Relaxed structures from a DFT study of an ordered monolayer of the carboxylic acid C9H18O2 (R-COOH → RCOO* + ½ H2, R = octyl) on bare Cu(111)

They can include metastable forms, forms that only their symmetry keeps from distorting, and reference structures, such as a clean host or a free molecule. Many lattices were held, and may come from another functional. Learned potentials proposed many of the starting structures, and made any amorphous part.

A slab (18 C, 28 Cu, 34 H and 4 O atoms), relaxed in rev-vdW-DF2 with the first 14 atoms held:
84
Lattice="-6.2938 6.5407 0 -3.7763 -2.1802 0 0 0 36" pbc="T T F"
Cu -3.776 -0.727 1
Cu -1.259 -0.727 1
Cu -5.035 1.453 1
Cu -2.518 1.453 1
Cu -8.811 3.634 1
Cu -6.294 3.634 1
Cu -3.776 3.634 1
Cu -2.518 -1.453 3.055
Cu -6.294 0.727 3.055
Cu -3.776 0.727 3.055
Cu -1.259 0.727 3.055
Cu -7.553 2.907 3.055
Cu -5.035 2.907 3.055
Cu -6.294 5.087 3.055
Cu -6.277 2.161 5.118
Cu -7.568 4.373 5.135
Cu -5.02 4.366 5.113
Cu -5.038 0 5.166
Cu -2.5 0.01 5.2
Cu -3.76 2.152 5.19
Cu -6.303 6.517 5.183
Cu -6.28 3.631 7.09
Cu -3.775 -0.732 7.17
Cu -8.823 3.609 7.223
Cu -3.761 3.652 7.167
Cu -5.04 1.505 7.274
Cu -2.503 1.472 7.343
Cu -7.572 5.789 7.343
O -8.286 3.215 9.106
O -5.053 1.546 9.277
O -2.003 1.579 9.281
O -7.524 5.34 9.307
C -5.217 0.407 9.831
C -7.711 4.165 9.754
H -6.095 3.553 10.918
H -3.581 -0.196 10.968
C -7.153 3.816 11.114
C -4.601 0.177 11.198
H -7.648 2.896 11.471
H -3.984 2.212 11.588
H -5.137 -0.654 11.683
H -6.797 5.855 11.712
C -4.501 1.392 12.119
C -7.232 4.937 12.146
H -5.516 1.76 12.354
H -8.293 5.162 12.364
H -2.74 0.726 13.19
H -5.439 4.387 13.216
C -3.772 1.054 13.422
C -6.508 4.57 13.439
H -6.905 3.61 13.827
H -4.263 0.182 13.897
H -3.253 3.09 13.962
H -3.74 -2.117 14.133
C -3.723 2.202 14.431
C -6.623 5.634 14.528
H -4.755 2.504 14.689
H -1.396 -0.753 14.779
H -1.924 1.57 15.457
H -8.555 2.955 15.539
C -2.966 1.842 15.71
C -5.846 5.281 15.795
H -3.417 0.931 16.151
H -6.203 4.304 16.179
H -6.292 1.691 16.325
H -3.09 -1.414 16.513
C -2.956 2.952 16.763
C -9.739 4.15 16.899
H -3.996 3.212 17.032
H -0.735 -0.067 17.158
H -4.918 0.141 17.75
H -7.892 3.631 17.889
C -5.957 0.395 18.027
C -8.952 3.791 18.16
H -2.617 1.652 18.454
H -5.541 5.002 18.549
H -5.524 2.428 18.688
H -2.369 -0.718 18.899
C -5.949 1.493 19.089
C -9.046 4.851 19.256
H -6.969 1.716 19.441
H -3.796 -1.538 19.576
H -5.347 1.203 19.965
H -8.46 4.568 20.144

A slab (18 C, 28 Cu, 34 H and 4 O atoms), relaxed in rev-vdW-DF2 with the first 14 atoms held:
84
Lattice="-6.2938 6.5407 0 -3.7763 -2.1802 0 0 0 36" pbc="T T F"
Cu -3.776 -0.727 1
Cu -1.259 -0.727 1
Cu -5.035 1.453 1
Cu -2.518 1.453 1
Cu -8.811 3.634 1
Cu -6.294 3.634 1
Cu -3.776 3.634 1
Cu -2.518 -1.453 3.055
Cu -6.294 0.727 3.055
Cu -3.776 0.727 3.055
Cu -1.259 0.727 3.055
Cu -7.553 2.907 3.055
Cu -5.035 2.907 3.055
Cu -6.294 5.087 3.055
Cu -5.047 0.01 5.146
Cu -7.555 4.356 5.134
Cu -2.503 0.008 5.156
Cu -6.287 2.175 5.15
Cu -3.769 2.153 5.183
Cu -5.038 4.355 5.154
Cu -6.292 6.519 5.152
Cu -3.774 -0.734 7.132
Cu -8.817 3.614 7.229
Cu -6.281 3.625 7.216
Cu -3.787 3.631 7.188
Cu -1.247 -0.699 7.251
Cu -2.516 1.437 7.283
Cu -5.055 1.465 7.269
O -7.608 4.35 8.742
O -5.164 1.376 9.241
O -2.149 1.419 9.233
C -5.449 0.278 9.818
C -7.534 3.986 10.048
O -7.752 2.835 10.407
H -6.524 5.819 10.46
H -1.878 -0.814 11.048
C -7.229 5.145 10.974
H -4.137 -0.38 11.297
C -5.125 0.126 11.283
H -4.425 2.15 11.585
H -2.057 1.586 11.722
C -5.054 1.406 12.106
H -6.062 1.851 12.173
H -5.723 4.273 12.234
C -6.711 4.75 12.356
H -7.381 3.991 12.799
H -9.731 4.547 12.817
C -6.589 5.954 13.293
H -1.292 -0.119 13.424
H -3.489 0.661 13.399
C -4.501 1.104 13.498
H -3.829 3.113 13.949
H -5.119 0.319 13.977
C -4.428 2.311 14.428
H -4.995 5.19 14.541
H -5.443 2.73 14.564
C -6.007 5.619 14.668
H -2.808 -1.097 15.117
H -6.616 4.826 15.145
C -3.411 -1.891 15.6
H -2.816 1.538 15.642
H -4.424 -1.461 15.725
C -3.83 1.961 15.79
H -4.427 1.15 16.249
H -6.939 1.777 16.296
C -3.749 3.138 16.759
H -4.764 3.549 16.922
H -8.095 3.931 16.859
C -9.117 4.339 16.977
H -2.179 -0.187 17.413
H -5.933 5.717 17.459
C -2.775 -0.982 17.898
H -5.891 0.176 17.938
H -3.796 -0.569 18.004
C -3.126 2.772 18.108
H -3.713 1.958 18.572
H -6.237 2.605 18.627
C -6.818 1.776 19.069
H -7.467 4.876 19.216
H -7.821 2.166 19.307
C -8.497 5.263 19.283
H -9.102 4.506 19.81
H -2.18 -0.371 19.91
H -6.331 1.497 20.018

A slab (18 C, 28 Cu, 34 H and 4 O atoms), relaxed in rev-vdW-DF2 with the first 14 atoms held:
84
Lattice="-6.2938 6.5407 0 -3.7763 -2.1802 0 0 0 36" pbc="T T F"
Cu -3.776 -0.727 1
Cu -1.259 -0.727 1
Cu -5.035 1.453 1
Cu -2.518 1.453 1
Cu -8.811 3.634 1
Cu -6.294 3.634 1
Cu -3.776 3.634 1
Cu -2.518 -1.453 3.055
Cu -6.294 0.727 3.055
Cu -3.776 0.727 3.055
Cu -1.259 0.727 3.055
Cu -7.553 2.907 3.055
Cu -5.035 2.907 3.055
Cu -6.294 5.087 3.055
Cu -3.78 -2.157 5.115
Cu -2.533 0.018 5.14
Cu -7.537 4.355 5.126
Cu -5.026 4.35 5.125
Cu -5.041 0.003 5.234
Cu -6.288 2.17 5.175
Cu -3.773 2.173 5.184
Cu -7.536 5.799 7.125
Cu -3.768 -0.763 7.249
Cu -8.806 3.645 7.151
Cu -6.333 3.689 7.237
Cu -3.755 3.684 7.219
Cu -5.047 1.432 7.297
Cu -2.525 1.433 7.302
O -4.998 2.972 8.707
O -3.291 -0.995 9.158
O -2.523 1.135 9.265
C -2.779 0.003 9.787
C -5.027 2.897 10.064
H -7.849 2.639 10.214
O -5.27 1.839 10.626
H -5.755 4.771 10.738
C -4.796 4.214 10.788
H -1.351 -0.652 11.164
C -2.387 -0.256 11.22
H -3.012 -1.08 11.601
H -1.844 1.777 11.707
C -2.425 0.949 12.15
H -3.467 1.301 12.226
H -7.124 1.356 12.209
C -4.341 4.01 12.234
H -7.377 3.844 12.576
H -5.023 3.291 12.723
C -8.03 3.103 13.075
H -9.028 3.576 13.155
H -0.855 0.219 13.448
C -1.895 0.592 13.535
H -2.482 -0.252 13.947
H -5.112 0.418 14.122
H -6.474 2.368 14.378
C -1.927 1.752 14.526
C -7.484 2.808 14.476
H -2.966 2.121 14.623
H -4.332 4.202 14.947
H -6.79 4.805 14.948
C -7.413 4.015 15.409
H -8.423 4.453 15.524
H -4.14 -1.212 15.792
C -1.395 1.359 15.901
H -1.996 0.517 16.293
H -4.572 1.161 16.531
H -5.831 3.258 16.681
C -6.853 3.671 16.792
C -5.171 0.314 16.922
H -6.202 0.7 17.042
H -7.459 2.86 17.241
H -6.202 5.667 17.299
C -6.816 4.864 17.747
H -7.836 5.28 17.84
H -3.598 -0.496 18.165
C -4.624 -0.101 18.289
H -1.45 1.24 18.683
H -4.006 1.89 18.934
H -5.243 4.147 19.082
C -6.279 4.523 19.135
C -4.614 1.045 19.3
H -5.634 1.424 19.476
H -6.891 3.741 19.616
H -6.282 5.405 19.796
H -4.2 0.73 20.271

A slab (9 C, 16 Cu, 17 H and 2 O atoms), relaxed in rev-vdW-DF2 with the first 8 atoms held:
44
Lattice="-2.5175 4.3604 0 -3.7763 -2.1802 0 0 0 36" pbc="T T F"
Cu -3.776 -0.727 1
Cu -1.259 -0.727 1
Cu -5.035 1.453 1
Cu -2.518 1.453 1
Cu -2.517 -1.454 3.055
Cu -3.776 0.727 3.055
Cu -1.259 0.727 3.055
Cu -2.517 2.907 3.055
Cu -5.013 0.026 5.137
Cu -2.491 0.002 5.118
Cu -6.279 2.162 5.18
Cu -3.78 2.194 5.155
Cu -3.75 -0.712 7.149
Cu -2.486 1.467 7.133
Cu -1.253 -0.697 7.267
Cu -4.997 1.44 7.328
O -1.493 -0.708 9.234
O -4.674 1.484 9.316
C -4.275 2.569 9.859
H -1.235 0.347 11.437
C -4.035 2.574 11.357
H -2.973 2.284 11.481
H -4.639 1.774 11.817
C -1.762 -0.43 12.02
H -2.839 -0.185 11.958
C -1.297 -0.389 13.475
H -1.063 1.76 13.528
H -2.734 3.731 13.519
C -1.539 0.966 14.14
H -2.623 1.188 14.134
H -4.325 3.18 14.059
H -3.698 -1.34 15.573
H -4.576 1.025 15.621
C -1.008 1.052 15.571
C -5.037 0.225 16.235
H -1.473 0.253 16.181
H -2.347 2.616 16.239
H -3.409 0.107 17.649
C -4.494 0.312 17.662
H -4.298 2.483 17.738
C -4.752 1.664 18.322
H -1.173 1.69 18.272
H -5.831 1.87 18.396
H -4.332 1.705 19.338

A slab (9 C, 16 Cu, 17 H and 2 O atoms), relaxed in rev-vdW-DF2 with the first 8 atoms held:
44
Lattice="5.035 0 0 2.5175 4.3604 0 0 0 36" pbc="T T F"
Cu 2.518 1.453 1
Cu 5.035 1.453 1
Cu 3.776 3.634 1
Cu 6.294 3.634 1
Cu 1.259 0.727 3.055
Cu 3.776 0.727 3.055
Cu 2.518 2.907 3.055
Cu 5.035 2.907 3.055
Cu 0.003 0.004 5.105
Cu 2.526 0.015 5.128
Cu 3.773 2.166 5.135
Cu 1.259 2.171 5.176
Cu 3.807 3.631 7.116
Cu 5.028 1.454 7.238
Cu 6.301 3.642 7.165
Cu 2.498 1.487 7.283
O 4.644 0.426 9.004
O 2.614 1.368 9.323
C 3.616 0.705 9.735
H 2.959 3.474 11.025
C 3.587 0.135 11.135
H 5.483 3.579 11.063
C 2.434 4.148 11.723
H 0.534 0.705 11.788
H 3.021 0.829 11.779
H 1.7 2.575 13.01
H 4.229 2.492 13.065
C 2.31 3.496 13.099
C 3.651 3.15 13.744
H 6.778 4.162 13.78
H 4.255 4.072 13.854
H 2.906 1.547 14.991
H 5.427 1.481 15.114
C 3.502 2.474 15.106
C 4.832 2.138 15.778
H 2.909 3.128 15.774
H 5.428 3.064 15.894
H 4.081 0.538 17.022
C 4.669 1.467 17.143
H 1.58 0.48 17.191
C 0.966 1.148 17.818
H 4.067 2.122 17.799
H 1.552 2.066 17.989
H 0.821 0.657 18.793

A slab (9 C, 16 Cu, 17 H and 2 O atoms), relaxed in rev-vdW-DF2 with the first 8 atoms held:
44
Lattice="-2.5175 4.3604 0 -3.7763 -2.1802 0 0 0 36" pbc="T T F"
Cu -3.776 -0.727 1
Cu -1.259 -0.727 1
Cu -5.035 1.453 1
Cu -2.518 1.453 1
Cu -2.517 -1.454 3.055
Cu -3.776 0.727 3.055
Cu -1.259 0.727 3.055
Cu -2.517 2.907 3.055
Cu -5.02 0.007 5.117
Cu -6.28 2.169 5.141
Cu -2.479 0.028 5.161
Cu -3.758 2.185 5.166
Cu -3.739 -0.735 7.124
Cu -4.994 1.438 7.192
Cu -1.276 -0.718 7.265
Cu -2.48 1.473 7.279
O -1.775 2.446 9.083
O -3.72 3.576 9.284
C -2.604 3.183 9.747
H -5.32 2.406 10.841
C -2.157 3.699 11.098
H -1.557 0.251 11.434
H -5.246 0.788 11.556
C -0.776 -0.249 12.035
H -3.759 3.208 12.469
H -3.661 -0.584 12.709
C -4.105 -1.493 13.157
H -2.297 1.52 13.483
H -5.814 2.396 13.751
C -1.474 1.086 14.087
H -1.897 0.18 14.56
H -4.424 0.81 14.695
C -4.844 -0.097 15.171
H -3.038 2.918 15.492
H -4.022 -0.528 15.776
C -2.217 2.482 16.096
H -2.64 1.576 16.568
H -5.158 2.197 16.703
C -5.583 1.296 17.181
H -1.269 -0.035 17.535
H -4.762 0.857 17.78
C -2.954 3.88 18.106
H -3.355 3.009 18.65
H -3.886 -1.918 18.853

A slab (9 C, 20 Cu, 17 H and 2 O atoms), relaxed in rev-vdW-DF2 with the first 10 atoms held:
48
Lattice="-5.035 4.3604 0 -3.7763 -2.1802 0 0 0 36" pbc="T T F"
Cu -3.776 -0.727 1
Cu -1.259 -0.727 1
Cu -7.552 1.453 1
Cu -5.035 1.453 1
Cu -2.518 1.453 1
Cu -2.518 -1.453 3.055
Cu -6.294 0.727 3.055
Cu -3.776 0.727 3.055
Cu -1.259 0.727 3.055
Cu -5.035 2.907 3.055
Cu -3.764 2.148 5.148
Cu -6.295 2.158 5.112
Cu -5.038 4.353 5.129
Cu -5.04 -0.043 5.173
Cu -2.545 -0.011 5.191
Cu -7.545 1.427 7.178
Cu -5.049 1.448 7.18
Cu -6.279 3.575 7.157
Cu -3.773 -0.774 7.298
Cu -2.537 1.447 7.32
O -3.932 -1.187 9.246
O -2.375 1.457 9.309
C -1.277 1.101 9.854
H -6.86 3.008 10.848
H -5.121 3.281 11.08
C -1.303 0.704 11.311
C -6.121 3.548 11.469
H -2.274 0.998 11.737
H -4.283 -0.93 11.846
H -6.753 1.057 12.516
H -5.033 1.339 12.814
C -6.253 3.121 12.929
C -6.048 1.624 13.154
H -2.22 -0.952 13.305
H -5.528 3.686 13.548
H -2.946 1.322 14.258
H -5.007 -0.563 14.571
C -6.235 1.22 14.617
H -7.254 1.507 14.943
C -2.251 1.912 14.887
H -5.541 1.806 15.25
H -2.922 -0.577 16.019
H -1.205 -0.259 16.348
C -2.456 1.529 16.354
C -2.232 0.041 16.618
H -3.481 1.813 16.662
H -5.548 -0.052 16.985
H -2.386 -0.216 17.678

A slab (9 C, 20 Cu, 17 H and 2 O atoms), relaxed in rev-vdW-DF2 with the first 10 atoms held:
48
Lattice="-5.035 4.3604 0 -3.7763 -2.1802 0 0 0 36" pbc="T T F"
Cu -3.776 -0.727 1
Cu -1.259 -0.727 1
Cu -7.552 1.453 1
Cu -5.035 1.453 1
Cu -2.518 1.453 1
Cu -2.518 -1.453 3.055
Cu -6.294 0.727 3.055
Cu -3.776 0.727 3.055
Cu -1.259 0.727 3.055
Cu -5.035 2.907 3.055
Cu -3.762 2.145 5.142
Cu -6.299 2.159 5.111
Cu -5.04 4.35 5.133
Cu -5.041 -0.046 5.165
Cu -2.542 -0.012 5.198
Cu -7.549 1.42 7.178
Cu -5.048 1.448 7.153
Cu -6.28 3.576 7.184
Cu -3.77 -0.797 7.289
Cu -2.532 1.429 7.327
O -3.897 -0.799 9.272
O -2.326 1.902 9.274
C -4.953 -0.355 9.834
H -4.728 1.313 11.057
C -4.819 0.221 11.23
H -2.725 -0.25 11.371
H -5.77 0.071 11.769
H -5.21 4.129 11.773
C -3.615 -0.283 12.022
C -3.786 -1.689 12.596
H -6.727 2.166 12.784
H -3.426 0.417 12.856
H -0.922 0.463 13.222
C -7.619 2.234 13.434
H -4.32 2.304 13.437
H -2.354 -1.339 14.178
C -4.051 3.09 14.168
H -5.749 0.315 14.296
H -4.923 3.182 14.842
C -6.61 0.461 14.977
H -3.422 0.564 15.094
H -6.312 1.273 15.668
H -0.994 0.687 15.838
C -3.07 1.359 15.777
C -1.833 0.871 16.53
H -3.898 1.526 16.49
H -2.035 -0.069 17.069
H -5.271 -0.564 17.268

A slab (9 C, 20 Cu, 17 H and 2 O atoms), relaxed in rev-vdW-DF2 with the first 10 atoms held:
48
Lattice="-5.035 4.3604 0 -3.7763 -2.1802 0 0 0 36" pbc="T T F"
Cu -3.776 -0.727 1
Cu -1.259 -0.727 1
Cu -7.552 1.453 1
Cu -5.035 1.453 1
Cu -2.518 1.453 1
Cu -2.518 -1.453 3.055
Cu -6.294 0.727 3.055
Cu -3.776 0.727 3.055
Cu -1.259 0.727 3.055
Cu -5.035 2.907 3.055
Cu -2.519 -0.006 5.138
Cu -6.285 2.144 5.138
Cu -5.035 4.328 5.11
Cu -5.058 -0.017 5.164
Cu -3.782 2.128 5.198
Cu -3.762 -0.785 7.143
Cu -7.57 1.445 7.189
Cu -6.295 3.602 7.18
Cu -5.068 1.446 7.31
Cu -2.523 1.408 7.309
O -1.98 1.307 9.24
O -5.048 1.28 9.299
C -5.19 0.121 9.818
C -4.595 -0.112 11.189
H -3.634 0.428 11.208
H -4.389 -1.192 11.285
H -6.516 2.096 11.604
H -4.926 2.44 12.289
C -5.477 0.338 12.363
C -5.835 1.823 12.433
H -2.63 1.922 12.374
H -2.559 -0.455 13.19
H -4.938 0.064 13.287
H -0.943 -0.106 13.814
C -6.477 2.151 13.784
H -7.373 1.515 13.927
C -1.832 -0.747 13.972
H -5.778 1.862 14.594
H -3.533 1.292 14.763
C -2.423 -0.464 15.356
H -1.938 1.638 15.422
H -3.304 -1.116 15.517
C -2.827 0.996 15.561
H -1.688 -0.754 16.133
C -3.449 1.277 16.927
H -3.717 2.34 17.036
H -4.365 0.682 17.08
H -2.751 1.022 17.741
